Relaxed structures: Rh(111) on NbN(001) (rock salt structure)

The metal film is strained to fit the substrate, and the learned potential PET-MAD placed it. DFT then relaxed the substrate's upper half and the film's two nearest planes, with the rest of the film rigid.

The substrate's slab alone (40 N and 40 Nb atoms), relaxed in r2SCAN+rVV10:
80
Lattice="3.1134 9.3404 0 -9.3404 3.1134 0 0 0 26.9404" pbc="T T F"
N -4.687 1.564 5.5
N -1.573 1.564 5.5
N -7.8 4.677 5.5
N -4.687 4.677 5.5
N -1.573 4.677 5.5
N 1.54 4.677 5.5
N -4.687 7.791 5.5
N -1.573 7.791 5.5
N 1.54 7.791 5.5
N -4.687 10.904 5.5
Nb -0.018 0.006 5.794
Nb -6.245 3.12 5.794
Nb -3.132 3.12 5.794
Nb -0.018 3.119 5.794
Nb -6.245 6.233 5.794
Nb -3.132 6.233 5.794
Nb -0.018 6.233 5.794
Nb -6.245 9.346 5.794
Nb -3.132 9.346 5.794
Nb -0.018 9.346 5.794
N 0 0 7.846
Nb -4.67 1.557 7.847
Nb -1.557 1.557 7.847
N -6.227 3.114 7.846
N -3.113 3.114 7.846
N 0 3.114 7.846
Nb -7.784 4.67 7.847
Nb -4.67 4.67 7.847
Nb -1.557 4.67 7.847
Nb 1.557 4.67 7.847
N -6.227 6.227 7.846
N -3.113 6.227 7.846
N 0 6.227 7.846
Nb -4.67 7.784 7.847
Nb -1.557 7.784 7.847
Nb 1.557 7.784 7.847
N -6.227 9.34 7.846
N -3.113 9.34 7.846
N 0 9.34 7.846
Nb -4.67 10.897 7.847
N -1.402 1.559 10.036
N -7.95 4.671 10.035
N -4.516 4.671 10.037
N -1.721 4.669 10.038
N -7.626 7.784 10.037
N -4.834 7.785 10.037
N -1.4 7.779 10.038
N 1.39 7.785 10.037
N -4.514 10.894 10.039
N -1.723 10.9 10.038
Nb -3.12 2.956 10.139
Nb -6.235 3.272 10.138
Nb -0.003 3.273 10.131
Nb -6.233 6.069 10.137
Nb -0.003 6.068 10.134
Nb -3.12 6.385 10.137
Nb -3.114 9.182 10.131
Nb -6.235 9.499 10.134
Nb -0.008 9.499 10.133
Nb -6.231 12.295 10.127
Nb -4.647 1.564 12.11
Nb -1.596 1.556 12.109
Nb -7.755 4.666 12.108
Nb -4.701 4.661 12.112
Nb -1.534 4.671 12.108
Nb 1.522 4.675 12.109
Nb -4.644 7.782 12.107
Nb -1.588 7.784 12.109
Nb 1.586 7.783 12.108
Nb -4.706 10.896 12.11
N -0.006 0.018 12.398
N -6.235 3.094 12.408
N -3.115 3.131 12.41
N -0.004 3.097 12.394
N -6.231 6.242 12.397
N -3.12 6.21 12.402
N -0.005 6.246 12.402
N -6.23 9.321 12.403
N -0.006 9.324 12.399
N -3.117 9.356 12.398

The substrate's slab alone (40 N and 40 Nb atoms), relaxed in r2SCAN+rVV10:
80
Lattice="3.1134 9.3404 0 -9.3404 3.1134 0 0 0 26.9404" pbc="T T F"
N -4.687 1.564 5.5
N -1.573 1.564 5.5
N -7.8 4.677 5.5
N -4.687 4.677 5.5
N -1.573 4.677 5.5
N 1.54 4.677 5.5
N -4.687 7.791 5.5
N -1.573 7.791 5.5
N 1.54 7.791 5.5
N -4.687 10.904 5.5
Nb -0.018 0.006 5.794
Nb -6.245 3.12 5.794
Nb -3.132 3.12 5.794
Nb -0.018 3.119 5.794
Nb -6.245 6.233 5.794
Nb -3.132 6.233 5.794
Nb -0.018 6.233 5.794
Nb -6.245 9.346 5.794
Nb -3.132 9.346 5.794
Nb -0.018 9.346 5.794
N 0 0 7.846
Nb -4.67 1.557 7.847
Nb -1.557 1.557 7.847
N -6.227 3.114 7.846
N -3.113 3.114 7.846
N 0 3.114 7.846
Nb -7.784 4.67 7.847
Nb -4.67 4.67 7.847
Nb -1.557 4.67 7.847
Nb 1.557 4.67 7.847
N -6.227 6.227 7.846
N -3.113 6.227 7.846
N 0 6.227 7.846
Nb -4.67 7.784 7.847
Nb -1.557 7.784 7.847
Nb 1.557 7.784 7.847
N -6.227 9.34 7.846
N -3.113 9.34 7.846
N 0 9.34 7.846
Nb -4.67 10.897 7.847
N -4.692 1.563 10.05
N -1.579 1.563 10.049
N -7.806 4.676 10.049
N -4.692 4.677 10.05
N -1.579 4.677 10.049
N 1.535 4.677 10.049
N -4.692 7.79 10.049
N -1.579 7.79 10.049
N 1.535 7.79 10.049
N -4.692 10.903 10.049
Nb -6.25 3.118 10.189
Nb -3.136 3.118 10.189
Nb -0.023 3.118 10.189
Nb -6.25 6.231 10.189
Nb -3.136 6.232 10.189
Nb -0.023 6.232 10.189
Nb -6.25 9.345 10.189
Nb -3.136 9.345 10.189
Nb -0.023 9.345 10.189
Nb 3.09 9.345 10.189
Nb -1.561 1.552 12.155
Nb -7.788 4.666 12.155
Nb -4.675 4.666 12.155
Nb -1.561 4.666 12.155
Nb 1.552 4.666 12.155
Nb -4.675 7.779 12.155
Nb -1.561 7.779 12.155
Nb 1.552 7.779 12.155
Nb -4.675 10.893 12.155
Nb -1.561 10.893 12.155
N -6.231 3.111 12.47
N -3.118 3.111 12.47
N -0.005 3.111 12.47
N -6.231 6.224 12.47
N -3.118 6.224 12.47
N -0.005 6.224 12.47
N -6.231 9.338 12.47
N -3.118 9.338 12.47
N -0.005 9.338 12.47
N 3.109 9.338 12.47

The strained film alone (60 Rh atoms), relaxed in r2SCAN+rVV10:
60
Lattice="3.1134 9.3404 0 -9.3404 3.1134 0 0 0 26.9404" pbc="T T F"
Rh -1.176 0.802 14.722
Rh -3.459 2.255 14.722
Rh -0.968 3.5 14.722
Rh -5.742 3.708 14.722
Rh 1.522 4.746 14.722
Rh -3.252 4.953 14.722
Rh -8.026 5.161 14.722
Rh -0.761 6.199 14.722
Rh -5.535 6.406 14.722
Rh 1.73 7.444 14.722
Rh -3.044 7.652 14.722
Rh -0.553 8.897 14.722
Rh -5.327 9.105 14.722
Rh -2.837 10.35 14.722
Rh -5.12 11.803 14.722
Rh -0.263 2.091 16.851
Rh -5.037 2.298 16.851
Rh -2.546 3.544 16.851
Rh -7.32 3.752 16.851
Rh -0.056 4.789 16.851
Rh -4.83 4.997 16.851
Rh -2.339 6.242 16.851
Rh -7.113 6.45 16.851
Rh 0.152 7.488 16.851
Rh -4.622 7.695 16.851
Rh 2.643 8.733 16.851
Rh -2.131 8.941 16.851
Rh -6.905 9.148 16.851
Rh 0.359 10.186 16.851
Rh -4.415 10.394 16.851
Rh -1.842 2.135 18.965
Rh -6.616 2.343 18.965
Rh 0.649 3.381 18.965
Rh -4.125 3.589 18.965
Rh -8.899 3.796 18.965
Rh -1.635 4.834 18.965
Rh -6.408 5.041 18.965
Rh 0.856 6.079 18.965
Rh -3.918 6.287 18.965
Rh -1.427 7.532 18.965
Rh -6.201 7.74 18.965
Rh 1.064 8.778 18.965
Rh -3.71 8.985 18.965
Rh -1.219 10.23 18.965
Rh -5.993 10.438 18.965
Rh -1.15 0.752 21.152
Rh -3.433 2.205 21.152
Rh -0.943 3.45 21.152
Rh -5.717 3.658 21.152
Rh 1.548 4.696 21.152
Rh -3.226 4.903 21.152
Rh -8 5.111 21.152
Rh -0.735 6.148 21.152
Rh -5.509 6.356 21.152
Rh 1.756 7.394 21.152
Rh -3.018 7.601 21.152
Rh -0.528 8.847 21.152
Rh -5.302 9.054 21.152
Rh -2.811 10.3 21.152
Rh -5.094 11.753 21.152
